Relaxed structures from a DFT study of the reaction AlH(CH3)2* → AlH(CH3)* + CH3* on Al/Ni-terminated NiAl(110) precovered with 8.5 CO per nm²

They can include metastable forms and reference structures, such as a clean host or a free molecule. Learned potentials proposed many of the starting structures, and made any amorphous part.

A slab (Al32C8Ni32O8), relaxed in rev-vdW-DF2 with the first 32 atoms held:
80
Lattice="9.9787 0 0 -3.3262 9.408 0 0 0 25" pbc="T T F"
Ni 0 0 6
Al 2.495 0 6
Ni 4.989 0 6
Al 7.484 0 6
Al -0.832 2.352 6
Ni 1.663 2.352 6
Al 4.158 2.352 6
Ni 6.652 2.352 6
Ni -1.663 4.704 6
Al 0.832 4.704 6
Ni 3.326 4.704 6
Al 5.821 4.704 6
Al -2.495 7.056 6
Ni 0 7.056 6
Al 2.495 7.056 6
Ni 4.989 7.056 6
Al 0.832 1.176 8.037
Ni 3.326 1.176 8.037
Al 5.821 1.176 8.037
Ni 8.316 1.176 8.037
Ni 0 3.528 8.037
Al 2.495 3.528 8.037
Ni 4.989 3.528 8.037
Al 7.484 3.528 8.037
Al -0.832 5.88 8.037
Ni 1.663 5.88 8.037
Al 4.158 5.88 8.037
Ni 6.653 5.88 8.037
Ni -1.663 8.232 8.037
Al 0.832 8.232 8.037
Ni 3.326 8.232 8.037
Al 5.821 8.232 8.037
Ni 1.663 2.352 10.037
Ni 6.652 2.352 10.032
Ni 0 7.056 10.028
Ni 4.989 7.056 10.022
Al 2.491 -0.001 10.082
Ni 4.985 0 10.084
Al 7.48 -0.001 10.084
Al 4.157 2.354 10.081
Al 9.147 2.351 10.081
Ni -1.661 4.705 10.084
Al 0.834 4.706 10.082
Ni 3.33 4.71 10.084
Al 5.823 4.706 10.084
Al 2.494 7.059 10.085
Al 7.483 7.055 10.085
Ni 6.647 9.403 10.084
Al 0.846 1.203 12.056
Al 5.835 1.21 12.057
Al 2.477 3.503 12.056
Al 7.466 3.496 12.057
Al -0.805 5.911 12.059
Al 4.184 5.918 12.06
Al 0.801 8.204 12.059
Al 5.791 8.197 12.06
Ni 8.347 1.147 12.213
Ni 3.354 1.155 12.21
Ni -0.031 3.552 12.21
Ni 4.953 3.56 12.214
Ni 6.699 5.849 12.22
Ni 1.705 5.856 12.216
Ni -1.71 8.259 12.217
Ni 3.276 8.266 12.221
C 8.491 1.041 13.975
C 3.486 1.06 13.974
C -0.163 3.647 13.974
C 4.803 3.671 13.975
C 1.871 5.744 13.976
C 6.884 5.72 13.977
C -1.882 8.376 13.976
C 3.091 8.395 13.977
O 3.574 0.996 15.123
O 8.585 0.968 15.123
O -0.251 3.71 15.123
O 4.703 3.748 15.123
O 7.008 5.634 15.122
O 1.984 5.671 15.123
O -2 8.452 15.122
O 2.967 8.481 15.122
